Relaxed structures from a DFT study of AlMeCl2 adsorbed on α-quartz SiO2(0001) with 9.7 geminal silanols per nm²

They can include metastable forms and reference structures, such as a clean host or a free molecule. Learned potentials proposed many of the starting structures, and made any amorphous part.

A slab (AlCCl2H31O84Si35), relaxed in r2SCAN+rVV10 with the first 56 atoms held:
154
Lattice="12.8783 0 0 -6.4392 11.153 0 0 0 30" pbc="T T F"
O 4.898 0.035 5
H 0.004 0.703 5.009
O 0.299 1.628 5
H 8.283 2.296 5.009
O 8.578 3.221 5
H 3.683 3.89 5.009
O 3.978 4.815 5
H -0.916 5.483 5.009
O -0.621 6.408 5
H 7.363 7.076 5.009
O 7.658 8.001 5
H 2.764 8.669 5.009
O 3.058 9.595 5
H -1.836 10.263 5.009
H 6.634 0.006 5.192
H 2.035 1.599 5.192
H 10.314 3.192 5.192
H 5.714 4.786 5.192
H 1.115 6.379 5.192
H -3.485 7.972 5.192
H 4.794 9.565 5.192
O 7.541 0.274 5.441
O 2.942 1.867 5.441
O -1.658 3.46 5.441
O 6.621 5.053 5.441
O 2.022 6.647 5.441
O -2.578 8.24 5.441
O 5.701 9.833 5.441
Si 4.106 0.968 6.098
Si -0.493 2.562 6.098
Si 7.786 4.155 6.098
Si 3.187 5.748 6.098
Si -1.413 7.341 6.098
Si 6.866 8.935 6.098
Si 2.267 10.528 6.098
O 9.677 0.513 6.697
O 5.077 2.107 6.697
O 0.478 3.7 6.697
O 8.757 5.293 6.697
O 4.157 6.887 6.697
O -0.442 8.48 6.697
O -5.042 10.073 6.697
O -0.869 1.538 7.291
O 7.41 3.131 7.291
O 2.81 4.724 7.291
O -1.789 6.317 7.291
O 6.49 7.911 7.291
O 1.891 9.504 7.291
O -2.709 11.097 7.291
Si 10.744 0.739 7.89
Si 6.144 2.333 7.89
Si 1.545 3.926 7.89
Si -3.054 5.519 7.89
Si 5.224 7.113 7.89
Si 0.625 8.706 7.89
Si -3.974 10.299 7.89
O 6.619 0.925 8.515
O 2.006 2.499 8.477
O 10.294 4.098 8.482
O 5.702 5.694 8.476
O 1.1 7.293 8.501
O -3.469 8.877 8.452
O 4.761 10.468 8.49
O 10.061 1.571 9.095
O 5.454 3.179 9.088
O 0.887 4.765 9.104
O 9.135 6.35 9.087
O 4.544 7.942 9.1
O -0.06 9.547 9.089
O -4.646 11.124 9.101
Si 1.741 1.47 9.695
Si 10.019 3.066 9.694
Si 5.43 4.673 9.697
Si 0.836 6.256 9.713
Si -3.779 7.853 9.66
Si 4.489 9.437 9.705
Si -0.097 11.032 9.717
O 7.635 8.107 10.278
O 4.89 0.089 10.396
O 0.281 1.657 10.358
O 8.568 3.272 10.372
O 3.994 4.924 10.394
O -0.634 6.439 10.367
O 3.037 9.626 10.387
O 2.886 1.726 10.807
O -1.714 3.299 10.808
O 6.578 4.908 10.809
O -2.659 8.066 10.805
O 5.623 9.681 10.83
O 7.475 0.08 10.857
O 1.964 6.506 10.85
Si 6.953 9.005 11.434
Si 4.175 1.043 11.492
Si -0.427 2.595 11.47
Si 7.864 4.216 11.483
Si 3.277 5.838 11.52
Si -1.37 7.37 11.463
Si 2.323 10.527 11.525
O -4.872 10.111 11.948
O 5.244 2.134 12.006
O 0.66 3.677 11.962
O 8.936 5.307 11.988
O -0.298 8.465 11.963
O 9.821 0.45 12.077
O 4.31 6.934 12.098
O 6.583 8.098 12.709
O 3.693 0.235 12.805
O -0.89 1.775 12.777
O 7.412 3.39 12.792
O 2.801 4.964 12.793
O -1.802 6.568 12.793
O 1.844 9.641 12.8
Si 10.767 0.865 13.328
Si 6.165 2.493 13.296
Si 1.527 4.095 13.264
Si -3.046 5.659 13.291
Si 5.353 7.243 13.311
Si 0.496 8.918 13.284
Si -4.001 10.476 13.267
O 6.908 1.254 14.015
O -2.279 4.413 13.985
O 6.075 5.951 13.959
H 0.71 6.644 14.033
O -3.249 9.223 13.971
O 5.122 10.809 14.044
O 2.176 2.882 14.1
O 0.54 5.098 14.127
H 6.468 0.409 14.238
H 1.789 1.992 14.22
H 10.204 3.542 14.197
H -0.404 4.839 14.155
H 5.638 5.104 14.185
O 0.922 7.62 14.238
H -3.652 8.357 14.18
H -1.399 9.667 14.195
O -0.445 9.885 14.184
O 1.501 0.206 14.265
O 9.867 1.798 14.324
H 4.302 3.225 14.349
O 5.255 3.403 14.306
H 7.968 6.337 14.318
O 8.92 6.55 14.308
H 4.75 9.939 14.306
H -5.893 11.145 14.277
H 8.923 1.575 14.387
O 4.651 8.21 14.413
H 4.138 7.782 15.121
Al 1.365 7.735 16.09
Cl 2.974 6.287 16.206
Cl 2.206 9.705 16.167
H -0.62 6.334 16.84
H -1.033 8.051 16.871
C -0.238 7.33 17.084
H -0.068 7.35 18.163
